Relaxed structures: Fm-3m Xe(110) on I41/amd ScVO4(100)

3 cells of Xe(110) on 2 of ScVO4(100), with [001] along [001]; the film is strained by +4.3% and −0.1% in the plane and +0.0% along its normal. The learned potential PET-MAD placed the film on the substrate, for up to three pairs of terminations. DFT then relaxed up to 6 Å on each side of the interface, with the rest of the substrate held and the rest of the film rigid, and the same atoms of each slab alone.

The interface (O96Sc24V24Xe27), relaxed in r2SCAN+rVV10:
171
Lattice="6.1175 0 0 0 13.5497 0 0 0 53.76" pbc="T T F"
O 4.899 3.384 7.248
O 4.899 10.158 7.248
O 5.814 -0.001 7.25
O 5.814 6.774 7.25
O 1.122 2.09 8.347
O 1.123 4.68 8.344
O 3.473 5.478 8.346
O 1.122 8.865 8.347
O 1.123 11.454 8.344
O 3.473 12.252 8.346
O 3.472 1.291 8.35
V 6.099 3.385 8.395
V 4.614 6.772 8.398
O 3.472 8.066 8.35
V 6.099 10.16 8.395
V 4.614 13.546 8.398
Sc 3.128 3.385 8.57
Sc 1.468 6.772 8.568
Sc 3.128 10.159 8.57
Sc 1.468 13.546 8.568
O 5.047 3.386 9.778
O 5.665 6.769 9.781
O 5.047 10.161 9.778
O 5.665 13.544 9.781
O 2.638 3.387 10.565
O 1.953 6.771 10.566
O 2.638 10.162 10.565
O 1.953 13.546 10.566
Sc 6.102 -0.001 11.844
Sc 4.611 3.388 11.842
Sc 6.102 6.774 11.844
Sc 4.611 10.163 11.842
V 3.06 0 11.869
O 4.147 1.305 11.867
O 0.444 2.082 11.868
V 1.531 3.386 11.868
O 0.441 4.69 11.869
O 4.147 5.47 11.872
V 3.06 6.775 11.869
O 4.147 8.08 11.867
O 0.444 8.857 11.868
V 1.531 10.161 11.868
O 0.441 11.465 11.869
O 4.147 12.244 11.872
O 1.966 0 13.165
O 2.622 3.387 13.165
O 1.966 6.775 13.165
O 2.622 10.162 13.165
O 5.681 0 13.936
O 5.025 3.387 13.936
O 5.681 6.775 13.936
O 5.025 10.162 13.936
Sc 1.529 0 15.244
V 4.588 0 15.244
O 3.495 1.309 15.244
O 1.093 2.079 15.244
V 0 3.387 15.244
Sc 3.059 3.387 15.244
O 1.093 4.696 15.244
O 3.495 5.466 15.244
Sc 1.529 6.775 15.244
V 4.588 6.775 15.244
O 3.495 8.084 15.244
O 1.093 8.854 15.244
V 0 10.162 15.244
Sc 3.059 10.162 15.244
O 1.093 11.471 15.244
O 3.495 12.241 15.244
O 5.681 0 16.553
O 5.025 3.387 16.553
O 5.681 6.775 16.553
O 5.025 10.162 16.553
O 1.966 0 17.323
O 2.622 3.387 17.323
O 1.966 6.775 17.323
O 2.622 10.162 17.323
Sc 0 0 18.632
V 3.059 0 18.632
O 4.152 1.309 18.632
O 0.436 2.079 18.632
V 1.529 3.387 18.632
Sc 4.588 3.387 18.632
O 0.436 4.696 18.632
O 4.152 5.466 18.632
Sc 0 6.775 18.632
V 3.059 6.775 18.632
O 4.152 8.084 18.632
O 0.436 8.854 18.632
V 1.529 10.162 18.632
Sc 4.588 10.162 18.632
O 0.436 11.471 18.632
O 4.152 12.241 18.632
O 1.966 0 19.94
O 2.622 3.387 19.94
O 1.966 6.775 19.94
O 2.622 10.162 19.94
O 5.681 0 20.71
O 5.025 3.387 20.71
O 5.681 6.775 20.71
O 5.025 10.162 20.71
Sc 1.543 0 22.033
O 3.506 1.306 22.006
O 1.087 2.079 22.009
Sc 3.048 3.387 22.031
V 6.117 3.385 22.012
O 1.084 4.693 22.006
O 3.503 5.465 22.005
Sc 1.539 6.771 22.031
V 4.587 6.774 22.01
O 3.498 8.08 22.007
O 1.079 8.852 22.009
Sc 3.04 10.16 22.035
V 6.113 10.161 22.011
O 1.082 11.468 22.008
O 3.5 12.24 22.008
V 4.588 13.547 22.01
O 5.013 3.385 23.315
O 5.691 6.772 23.313
O 4.996 10.161 23.307
O 5.699 13.546 23.309
O 1.995 0.013 24.093
O 2.608 3.395 24.09
O 1.979 6.754 24.091
O 2.579 10.152 24.094
Sc 0.049 -0.001 25.316
Sc 4.536 3.387 25.33
Sc 0.042 6.769 25.326
Sc 4.527 10.158 25.31
V 3.028 0.002 25.479
O 4.19 1.288 25.539
O 0.42 2.082 25.475
V 1.552 3.387 25.462
O 0.404 4.681 25.507
O 4.182 5.479 25.532
V 3.024 6.767 25.47
O 4.151 8.075 25.467
O 0.392 8.867 25.528
V 1.548 10.157 25.483
O 0.407 11.455 25.5
O 4.161 12.247 25.479
O 2.722 3.383 26.638
O 1.844 6.781 26.639
O 2.743 10.16 26.643
O 1.839 13.538 26.642
Xe 5.402 3.087 28.738
Xe 5.262 7.526 28.77
Xe 5.287 12.115 28.833
Xe 2.251 0.834 30.821
Xe 2.241 5.333 30.828
Xe 2.224 9.855 30.829
Xe 5.288 3.077 33.063
Xe 5.287 7.594 33.07
Xe 5.282 12.115 33.093
Xe 2.229 0.827 35.209
Xe 2.229 5.343 35.209
Xe 2.229 9.86 35.209
Xe 5.288 3.085 37.373
Xe 5.288 7.601 37.373
Xe 5.288 12.118 37.373
Xe 2.229 0.827 39.538
Xe 2.229 5.343 39.538
Xe 2.229 9.86 39.538
Xe 5.285 3.083 41.775
Xe 5.285 7.6 41.775
Xe 5.285 12.117 41.775
Xe 2.215 0.83 43.972
Xe 2.215 5.347 43.972
Xe 2.215 9.863 43.972
Xe 5.255 3.104 46.225
Xe 5.255 7.621 46.225
Xe 5.255 12.138 46.225

The strained slab of Fm-3m Xe(110) alone (Xe27), relaxed in r2SCAN+rVV10:
27
Lattice="6.1175 0 0 0 13.5497 0 0 0 30.72" pbc="T T F"
Xe 5.255 3.1 6.524
Xe 5.271 7.622 6.526
Xe 5.257 12.135 6.524
Xe 2.197 0.84 8.758
Xe 2.204 5.358 8.752
Xe 2.209 9.87 8.757
Xe 5.27 3.101 10.952
Xe 5.275 7.618 10.953
Xe 5.271 12.136 10.951
Xe 2.219 0.842 13.181
Xe 2.219 5.359 13.181
Xe 2.219 9.876 13.181
Xe 5.278 3.101 15.345
Xe 5.278 7.617 15.345
Xe 5.278 12.134 15.345
Xe 2.219 0.842 17.51
Xe 2.219 5.359 17.51
Xe 2.219 9.876 17.51
Xe 5.276 3.099 19.747
Xe 5.276 7.616 19.747
Xe 5.276 12.133 19.747
Xe 2.205 0.846 21.944
Xe 2.205 5.363 21.944
Xe 2.205 9.879 21.944
Xe 5.246 3.12 24.197
Xe 5.246 7.637 24.197
Xe 5.246 12.153 24.197
